Relaxed structures: I4/mmm KAgO(101) on P3221 SiO2(10-10)

1 cell of KAgO(101) on 2 of SiO2(10-10), with [11-1] along [1-21-3]; the film is strained by −0.2% and −3.6% in the plane and +2.2% along its normal. The learned potential PET-MAD placed the film on the substrate, for up to three pairs of terminations. DFT then relaxed up to 6 Å on each side of the interface, with the rest of the substrate held and the rest of the film rigid, and the same atoms of each slab alone.

The interface (16 Ag, 16 K, 76 O and 30 Si atoms), relaxed in r2SCAN+rVV10:
138
Lattice="4.874 5.3827 0 -4.874 5.3827 0 0 0 56" pbc="T T F"
O -0.401 4.505 7.323
O -0.401 9.888 7.323
Si -0.031 3.753 8.575
Si -0.031 9.136 8.575
O -0.739 2.419 9.116
O -0.739 7.802 9.116
O -3.799 4.196 9.67
O 1.075 4.196 9.67
O -2.746 6.56 10.261
O 2.128 6.56 10.261
Si -1.279 1.794 10.506
Si -1.279 7.177 10.506
Si -3.714 5.38 10.782
Si 1.16 5.38 10.782
O -0.319 0.599 11.013
O -0.319 5.982 11.013
O -1.312 2.972 11.609
O -1.312 8.355 11.609
O -3.178 4.76 12.165
O 1.696 4.76 12.165
Si -2.255 3.579 12.769
Si 2.619 3.579 12.769
O 1.676 2.396 13.333
O 1.676 7.778 13.333
O -1.33 4.193 13.934
O 3.544 4.193 13.934
O -0.345 1.19 14.502
O -0.345 6.573 14.502
Si 1.132 1.794 14.728
Si 1.132 7.177 14.728
Si -1.305 5.383 15.028
Si 3.569 5.383 15.028
O -2.782 5.987 15.254
O 2.092 5.987 15.254
O 1.107 2.984 15.822
O 1.107 8.367 15.822
O -0.762 4.779 16.42
O 4.112 4.779 16.42
Si 0.173 3.588 16.988
Si 0.173 8.971 16.988
O -0.762 2.398 17.557
O -0.762 7.781 17.557
O -3.767 4.193 18.155
O 1.107 4.193 18.155
O -2.782 6.573 18.723
O 2.092 6.573 18.723
Si -1.305 1.794 18.949
Si -1.305 7.177 18.949
Si -3.742 5.383 19.249
Si 1.132 5.383 19.249
O -0.345 0.604 19.475
O -0.345 5.987 19.475
O -1.33 2.984 20.043
O -1.33 8.367 20.043
O -3.199 4.779 20.641
O 1.675 4.779 20.641
Si -2.264 3.588 21.209
Si 2.61 3.588 21.209
O 1.675 2.398 21.778
O 1.675 7.781 21.778
O -1.33 4.193 22.376
O 3.544 4.193 22.376
O -0.345 1.19 22.944
O -0.345 6.573 22.944
Si 1.132 1.794 23.17
Si 1.132 7.177 23.17
Si -1.284 5.355 23.493
Si 3.55 5.383 23.452
O -2.76 5.989 23.684
O 2.079 5.985 23.673
O 1.21 3.008 24.221
O 1.065 8.341 24.33
O 4.026 4.757 24.83
O -0.768 4.619 24.858
Si 0.404 3.662 25.448
Si 0.317 9.23 25.478
O -3.559 4.99 26.107
O -0.083 2.223 26.248
O 1.379 4.426 26.422
O -0.352 8.395 26.64
Si -3.848 6.34 26.919
O 2.351 6.754 27.066
O -2.522 7.09 27.316
Si 1.371 5.542 27.629
Si -1.188 1.954 27.737
O -0.157 6.075 27.672
Si -0.973 7.466 27.828
O -0.075 0.751 28.091
O -1.168 3.173 28.674
O 1.924 4.961 28.984
O -1.042 8.056 29.275
K 1.214 2.488 29.899
Ag -0.495 9.744 30.462
Ag 0.732 5.536 30.582
K -2.237 4.219 30.893
O -4.359 5.774 31.627
O -0.53 5.889 32.126
Ag -0.966 1.523 32.441
Ag 0.98 7.09 32.787
K -2.412 7.368 32.823
O -2.288 2.836 33.299
K -4.091 4.599 34.184
K -0.585 4.514 34.288
O -2.339 6.27 35.212
K 2.541 7.222 35.801
Ag 1.073 2.102 35.946
Ag -0.852 7.478 35.952
O -0.372 3.341 36.674
O 0.59 8.719 36.686
Ag 1.07 4.586 37.404
Ag 4.019 4.582 37.41
K -2.324 4.841 37.556
O 2.545 5.79 38.132
K -0.577 2.086 39.093
K 0.794 7.456 39.099
O -2.328 3.753 40.057
K 2.541 4.7 40.634
Ag -3.801 4.962 40.779
Ag -0.852 4.955 40.785
O -0.372 0.818 41.507
O 0.589 6.196 41.519
Ag 1.07 2.064 42.237
Ag -0.855 7.442 42.243
K 2.55 7.702 42.389
O 2.545 3.268 42.965
K 0.774 4.976 43.894
K 4.29 4.955 43.937
O 2.527 6.688 44.884
K -2.364 7.545 45.492
Ag -0.827 2.498 45.579
Ag 1.053 7.887 45.655
O 0.639 3.75 46.249
O -0.406 9.097 46.467
Ag -0.818 4.926 47.044
K 2.51 5.295 47.063
Ag -3.791 4.97 47.159
O -2.266 6.128 47.793
K -0.78 7.808 48.706

The strained slab of I4/mmm KAgO(101) alone (16 Ag, 16 K and 16 O atoms), relaxed in r2SCAN+rVV10:
48
Lattice="4.874 5.3827 0 -4.874 5.3827 0 0 0 33.6" pbc="T T F"
K 0.95 1.725 7.228
O 2.444 3.398 8.092
Ag 3.952 4.574 8.732
K -2.341 4.249 8.842
Ag 0.998 4.604 8.847
O -4.301 5.812 9.429
O -0.455 5.772 9.658
Ag -0.885 1.638 10.243
Ag 1.014 7.019 10.329
K -2.331 7.378 10.412
O -2.351 2.842 11.022
K -4.13 4.575 11.957
K -0.598 4.553 12.008
O -2.375 6.261 12.924
K 2.498 7.211 13.51
Ag 1.03 2.091 13.655
Ag -0.895 7.467 13.661
O -0.416 3.33 14.383
O 0.547 8.708 14.395
Ag 1.027 4.576 15.114
Ag 3.976 4.571 15.12
K -2.367 4.83 15.265
O 2.501 5.779 15.841
K -0.62 2.075 16.802
K 0.751 7.445 16.808
O -2.371 3.743 17.766
K 2.498 4.689 18.343
Ag -0.895 4.945 18.494
Ag -3.844 4.951 18.488
O -0.415 0.808 19.216
O 0.547 6.186 19.228
Ag 1.027 2.053 19.947
Ag -0.898 7.431 19.953
K 2.507 7.691 20.098
O 2.502 3.257 20.674
K 4.247 4.944 21.646
K 0.731 4.965 21.603
O 2.484 6.677 22.594
K -2.407 7.535 23.202
Ag -0.87 2.487 23.288
Ag 1.01 7.876 23.364
O 0.596 3.739 23.958
O -0.449 9.086 24.177
Ag -0.861 4.915 24.753
K 2.467 5.284 24.772
Ag -3.834 4.959 24.868
O -2.309 6.117 25.502
K -0.823 7.797 26.415

The interface (16 Ag, 16 K, 76 O and 30 Si atoms), relaxed in r2SCAN+rVV10:
138
Lattice="4.874 5.3827 0 -4.874 5.3827 0 0 0 53.76" pbc="T T F"
O 0.984 3.945 6.561
O 0.984 9.328 6.561
O -2.121 6.143 6.799
O 2.752 6.143 6.799
Si -3.406 5.165 7.35
Si 1.468 5.165 7.35
Si -1.036 1.584 7.568
Si -1.036 6.967 7.568
O 0.406 1.032 7.656
O 0.406 6.415 7.656
O -1.316 2.802 8.512
O -1.316 8.185 8.512
O -2.904 4.863 8.914
O 1.97 4.863 8.914
Si -2.238 3.586 9.609
Si 2.636 3.586 9.609
O 1.626 2.47 10.184
O 1.626 7.852 10.184
O -1.302 4.16 10.796
O 3.572 4.16 10.796
O -0.342 1.18 11.319
O -0.342 6.563 11.319
Si 1.129 1.802 11.564
Si 1.129 7.185 11.564
Si -1.305 5.383 11.865
Si 3.569 5.383 11.865
O -2.782 5.987 12.09
O 2.092 5.987 12.09
O 1.107 2.984 12.659
O 1.107 8.367 12.659
O -0.762 4.779 13.257
O 4.112 4.779 13.257
Si 0.173 3.588 13.825
Si 0.173 8.971 13.825
O -0.762 2.398 14.393
O -0.762 7.781 14.393
O -3.767 4.193 14.991
O 1.107 4.193 14.991
O -2.782 6.573 15.56
O 2.092 6.573 15.56
Si -1.305 1.794 15.786
Si -1.305 7.177 15.786
Si -3.742 5.383 16.086
Si 1.132 5.383 16.086
O -0.345 0.604 16.311
O -0.345 5.987 16.311
O -1.33 2.984 16.88
O -1.33 8.367 16.88
O -3.199 4.779 17.478
O 1.675 4.779 17.478
Si -2.264 3.588 18.046
Si 2.61 3.588 18.046
O 1.675 2.398 18.614
O 1.675 7.781 18.614
O -1.33 4.193 19.212
O 3.544 4.193 19.212
O -0.345 1.19 19.781
O -0.345 6.573 19.781
Si 1.132 1.794 20.007
Si 1.132 7.177 20.007
Si -1.305 5.383 20.307
Si 3.569 5.383 20.307
O -2.782 5.987 20.533
O 2.092 5.987 20.533
O 1.107 2.984 21.101
O 1.107 8.367 21.101
O -0.78 4.756 21.698
O 4.119 4.789 21.701
Si 0.124 8.931 22.241
Si 0.183 3.593 22.281
O -0.858 7.695 22.627
O -0.698 2.433 22.968
O 1.135 4.261 23.401
O 0.969 9.41 23.521
O -2.848 6.415 23.834
O 2.151 6.58 23.982
Si -1.407 7.094 24.007
Si -1.266 1.801 24.348
Si 1.117 5.472 24.474
Si -3.758 5.266 24.557
O -0.384 6.028 24.65
O -0.326 0.565 24.826
O -1.582 8.377 25.008
O -1.341 2.891 25.524
O -3.069 4.789 25.917
O 1.543 4.766 25.902
Si 2.311 3.403 26.181
Si -2.582 3.325 26.573
O 1.145 7.64 26.656
O 2.166 2.58 27.45
K -0.654 6.082 27.625
O -1.92 3.736 28.012
Ag -0.53 2.687 29.212
Ag 1.415 8.083 29.272
K 2.799 3.322 29.759
O -0.131 7.103 30.289
O 0.793 1.815 30.494
K -2.149 5.538 31.11
Ag 1.299 5.923 31.122
Ag 4.21 5.982 31.201
O 2.757 4.742 31.928
K 0.994 3.002 32.831
K -0.33 8.356 32.779
O -2.104 6.639 33.685
K 2.772 5.72 34.33
Ag -3.583 5.465 34.48
Ag -0.634 5.458 34.474
O 0.811 4.219 35.203
O -0.151 9.606 35.214
Ag -0.631 2.973 35.933
Ag 1.294 8.361 35.939
K -2.111 8.101 36.084
O 2.768 7.152 36.66
K 1.015 5.474 37.622
K 4.519 5.486 37.628
O 2.767 3.806 38.585
K -2.102 2.859 39.163
Ag 1.291 2.604 39.313
Ag -0.634 7.98 39.307
O -0.151 1.363 40.047
O 0.811 6.741 40.036
Ag -3.58 5.5 40.772
Ag -0.631 5.495 40.766
K 2.763 5.24 40.917
O -2.106 4.292 41.493
K -0.335 2.584 42.423
K 1.023 7.987 42.466
O 2.786 6.254 43.413
K -2.071 5.397 44.021
Ag 1.265 5.062 44.107
Ag 4.26 5.055 44.184
O -0.2 3.81 44.778
O 0.845 9.228 44.996
Ag 1.257 2.633 45.572
K 2.803 7.648 45.592
Ag -0.645 7.972 45.687
O -2.169 6.814 46.321
K -3.656 5.134 47.234
